Relaxed structures from a DFT study of the aqueous cleavage of the Hf-O bond of Hf(OH)3-OTi(OH)3 (a cluster model of doped or mixed HfO2) by H2O2 (keeping its O-O bond); 3 further explicit waters

They can include metastable forms and fragments. Learned potentials proposed many of the starting structures.

The reactants' complex (14 H, 1 Hf, 12 O and 1 Ti atoms, singlet), relaxed in B3LYP-D4 in a continuum of water:
28
pbc="F F F"
O -2.111 -0.421 2.982
Ti -1.26 0.555 1.688
O -2.525 1.398 0.597
O -0.123 1.806 2.475
O -0.27 -0.421 0.663
Hf 0.696 -1.319 -0.97
O 2.086 -1.708 -2.382
O 2.497 -0.585 0.195
O 0.657 -3.165 -0.174
O -2.621 0.516 -2.564
O -1.918 1.614 -1.946
O 0.641 0.855 -1.761
O 2.49 1.246 2.079
O -0.986 -1.501 -2.138
H -2.033 -1.381 3.101
H -3.279 1.886 0.963
H -0.4 2.343 3.234
H 3.003 -1.425 -2.482
H 3.363 -0.536 -0.236
H 0.086 -3.428 0.561
H -2.001 -0.268 -2.411
H -2.214 1.572 -0.986
H 1.088 0.999 -2.61
H -0.286 1.213 -1.865
H 1.549 1.484 2.29
H 2.858 0.902 2.907
H -1.471 -2.338 -2.14
H 2.484 0.107 0.928

The products' complex (14 H, 1 Hf, 12 O and 1 Ti atoms, singlet), relaxed in B3LYP-D4 in a continuum of water:
28
pbc="F F F"
O 0.409 3.68 -2.471
Ti 0.375 1.976 -1.764
O 1.285 0.762 -2.88
O -1.402 1.384 -1.514
O 1.085 1.878 -0.217
Hf -0.733 -1.021 2.024
O -0.971 -2.966 1.63
O -1.69 -0.709 0.006
O 0.604 -1.094 3.516
O 2.259 -0.282 0.738
O 1.162 -1.202 0.643
O -0.512 1.187 1.703
O 1.063 -1.724 -1.875
O -2.349 -0.66 3.142
H 0.768 4.457 -2.015
H 1.145 0.814 -3.839
H -2.032 1.419 -2.251
H -1.407 -3.402 0.887
H -1.674 -1.471 -0.594
H 1.563 -1.174 3.415
H 1.868 0.567 0.364
H 1.113 -1.444 -0.349
H 0.098 1.522 0.965
H -0.318 1.713 2.494
H 1.821 -2.255 -2.161
H 1.176 -0.837 -2.314
H -3.111 -1.236 3.292
H -1.592 0.115 -0.575

An intermediate (14 H, 1 Hf, 12 O and 1 Ti atoms, singlet), relaxed in B3LYP-D4 in a continuum of water:
28
pbc="F F F"
O -0.364 1.247 -2.252
Ti 1.094 1.406 -1.128
O 2.585 0.509 -1.827
O 1.432 3.195 -0.846
O 0.638 0.54 0.307
Hf -0.744 -1.037 0.609
O -0.152 -0.498 2.815
O -1.924 -2.369 1.568
O 1.071 -2.333 0.921
O -1.648 -0.891 -1.252
O -0.579 -1.928 -1.224
O -2.391 2.509 -0.807
O -2.258 0.59 1.015
O 2.97 -1.984 -0.858
H -0.895 0.425 -2.033
H 3.022 0.8 -2.643
H 1.373 3.645 0.011
H 0.229 0.381 2.97
H -2.193 -2.442 2.492
H 1.485 -2.269 1.796
H -2.196 1.019 1.882
H -0.812 -0.635 3.514
H 1.808 -2.214 0.241
H 2.856 -1.088 -1.272
H -3.224 2.513 -1.303
H -2.346 1.326 0.335
H 2.874 -2.616 -1.587
H -1.707 2.197 -1.445

An intermediate (14 H, 1 Hf, 12 O and 1 Ti atoms, singlet), relaxed in B3LYP-D4 in a continuum of water:
28
pbc="F F F"
O 0.866 -0.25 -3.101
Ti 1.749 -0.255 -1.496
O 3.307 0.73 -1.645
O 2.082 -2.001 -0.882
O 0.619 0.413 -0.358
Hf -1.484 0.448 -0.258
O -1.077 2.7 -0.673
O -1.676 0.44 -2.322
O -0.99 1.265 1.851
O -1.824 -1.596 -0.441
O -1.584 -1.406 0.999
O 0.792 -2.402 1.415
O -3.366 1.055 0.171
O 0.938 -0.155 3.03
H -0.091 -0.001 -2.975
H 3.587 1.397 -0.999
H 2.718 -2.605 -1.294
H -1.76 3.169 -1.179
H -2.227 -0.261 -2.699
H -0.759 2.207 1.88
H -0.681 -1.84 1.161
H -0.235 2.892 -1.12
H -0.242 0.778 2.309
H 1.809 0.264 2.955
H 1.325 -2.359 0.571
H -3.658 1.661 0.865
H 1.001 -0.978 2.49
H 0.862 -3.31 1.746

An intermediate (14 H, 1 Hf, 12 O and 1 Ti atoms, singlet), relaxed in B3LYP-D4 in a continuum of water:
28
pbc="F F F"
O 1.825 -1.212 -1.472
Ti 1.517 0.523 -2.176
O 2.864 1.224 -2.836
O 0.031 0.525 -3.334
O 0.821 1.44 -0.618
Hf -1.026 0.924 0.556
O 0.61 0.611 2.056
O -1.191 2.888 0.949
O -0.535 -1.226 -0.07
O -2.949 0.312 0.884
O -2.128 0.156 2.12
O -1.395 -2.448 2.163
O -1.859 1.069 -1.536
O 2.693 -0.704 1.139
H 2.468 -1.849 -1.816
H -2.155 -3.04 2.056
H 0.026 0.969 -4.196
H 1.42 0.099 1.739
H -1.909 3.288 1.457
H 0.326 -1.458 -0.491
H -2.673 0.568 -1.703
H 0.348 0.22 2.904
H -0.73 -1.873 0.657
H 2.835 -1.547 1.598
H -1.78 -1.536 2.268
H -1.244 0.888 -2.308
H 1.352 2.141 -0.207
H 2.438 -0.95 0.218

An intermediate (14 H, 1 Hf, 12 O and 1 Ti atoms, singlet), relaxed in B3LYP-D4 in a continuum of water:
28
pbc="F F F"
O 1.825 -2.865 -0.297
Ti 1.987 -1.37 -1.055
O 3.738 -0.786 -1.182
O 1.091 -1.418 -2.718
O 0.862 -0.171 -0.043
Hf -1.201 -0.533 0.611
O -1.611 1.543 -0.253
O -3.15 -1.012 0.593
O -1.177 0.651 2.291
O -0.539 -2.035 1.898
O -0.64 -2.713 0.595
O -0.483 3.101 1.609
O -1.379 -0.846 -1.681
O 1.655 2.372 0.047
H 0.322 -2.87 0.305
H 4.493 -1.238 -0.775
H 0.973 -2.256 -3.191
H -1.255 2.31 0.265
H -3.683 -1.375 -0.127
H -0.729 2.264 2.097
H -0.537 -1.057 -2.17
H -1.371 1.68 -1.183
H -0.935 0.249 3.137
H 2.515 2.459 0.483
H -0.902 3.843 2.068
H -2.037 -1.498 -1.967
H 1.161 0.787 -0.017
H 1.006 2.786 0.66
